Relaxed structures from a DFT study of rutile TiO2 with 1 Si for Ti in 8 formula units; (101) film clamped to the lattice of RuO2

They can include metastable forms, forms that only their symmetry keeps from distorting, and reference structures, such as a clean host or a free molecule. Many lattices were held, and may come from another functional. Learned potentials proposed many of the starting structures, and made any amorphous part.

A crystal, started in the rutile structure (16 O, 1 Si and 7 Ti atoms), loosely relaxed in PBEsol while clamped as a (101) film:
24
Lattice="4.5927 4.4674 -0.1672 4.5667 -4.4646 -0.1747 -4.8124 0.0165 -5.667" pbc="T T T"
O 2.91 -1.317 -5.943
O -3.397 1.341 -5.663
O 3.525 0.904 -4.493
Ti 2.199 2.328 -4.49
Ti 2.187 -2.137 -4.424
O 0.674 -0.9 -4.412
O 0.688 3.566 -4.391
O -1.056 0.902 -4.343
Ti 4.525 0.065 -3.069
O 1.296 1.333 -3.006
O 3.039 3.139 -3.027
O 2.989 -1.374 -2.891
Ti -0.118 0.012 -2.895
O 1.323 -3.099 -2.824
O 5.373 -0.926 -1.655
O 3.581 -3.524 -1.588
O 3.63 0.904 -1.584
Si 2.217 -2.233 -1.537
O 0.85 -0.941 -1.485
Ti 2.165 2.157 -1.531
O 6.02 1.361 -0.356
O 3.094 -1.381 -0.242
Ti 4.641 0.056 -0.179
Ti -0.001 0.002 -0.006

A crystal, started in the rutile structure (Ti7SiO16), relaxed in PBEsol while clamped as a (101) film:
{"group": "P-1", "cell": {"a": 6.387, "b": 6.419, "c": 7.35, "alpha": 114.97, "beta": 115.13, "gamma": 91.55}, "sites": [["O", "2i", 0.0552, 0.2458, 0.5016], ["O", "2i", 0.1185, 0.4265, 0.2506], ["O", "2i", 0.1348, 0.821, 0.2567], ["O", "2i", 0.2059, 0.0051, 0.0001], ["O", "2i", 0.3021, 0.4924, 0.9996], ["O", "2i", 0.381, 0.7004, 0.7747], ["O", "2i", 0.3923, 0.0731, 0.7729], ["O", "2i", 0.4466, 0.2587, 0.5019], ["Si", "1d", 0.5, 0, 0], ["Ti", "1c", 0, 0.5, 0], ["Ti", "2i", 0.1242, 0.1095, 0.2473], ["Ti", "2i", 0.2517, 0.7276, 0.5061], ["Ti", "2i", 0.3767, 0.3568, 0.7525]]}

A crystal, started in the rutile structure (Ti7SiO16), relaxed in r2SCAN+rVV10 while clamped as a (101) film:
{"group": "P-1", "cell": {"a": 6.389, "b": 6.41, "c": 7.359, "alpha": 115.05, "beta": 115.01, "gamma": 91.49}, "sites": [["O", "2i", 0.0554, 0.2458, 0.5021], ["O", "2i", 0.1192, 0.4274, 0.2516], ["O", "2i", 0.1345, 0.8216, 0.2562], ["O", "2i", 0.2065, 0.005, 0], ["O", "2i", 0.3021, 0.4928, 0], ["O", "2i", 0.3813, 0.7006, 0.7749], ["O", "2i", 0.3929, 0.0735, 0.774], ["O", "2i", 0.4466, 0.2582, 0.5019], ["Si", "1d", 0.5, 0, 0], ["Ti", "1c", 0, 0.5, 0], ["Ti", "2i", 0.1239, 0.1115, 0.2469], ["Ti", "2i", 0.2526, 0.7316, 0.5072], ["Ti", "2i", 0.3767, 0.3592, 0.7527]]}

A crystal, started in the rutile structure (Ti7SiO16), relaxed in LDA while clamped as a (101) film:
{"group": "P-1", "cell": {"a": 6.346, "b": 6.355, "c": 7.297, "alpha": 115.0, "beta": 115.08, "gamma": 91.53}, "sites": [["O", "2i", 0.0547, 0.2455, 0.5015], ["O", "2i", 0.1181, 0.4265, 0.2507], ["O", "2i", 0.1357, 0.8218, 0.2573], ["O", "2i", 0.2064, 0.0055, 0], ["O", "2i", 0.3017, 0.4921, 0.9998], ["O", "2i", 0.3807, 0.6987, 0.7746], ["O", "2i", 0.3924, 0.0733, 0.7723], ["O", "2i", 0.4467, 0.2594, 0.5014], ["Si", "1d", 0.5, 0, 0], ["Ti", "1c", 0, 0.5, 0], ["Ti", "2i", 0.1238, 0.1122, 0.2472], ["Ti", "2i", 0.2523, 0.7317, 0.5063], ["Ti", "2i", 0.3764, 0.3609, 0.7521]]}
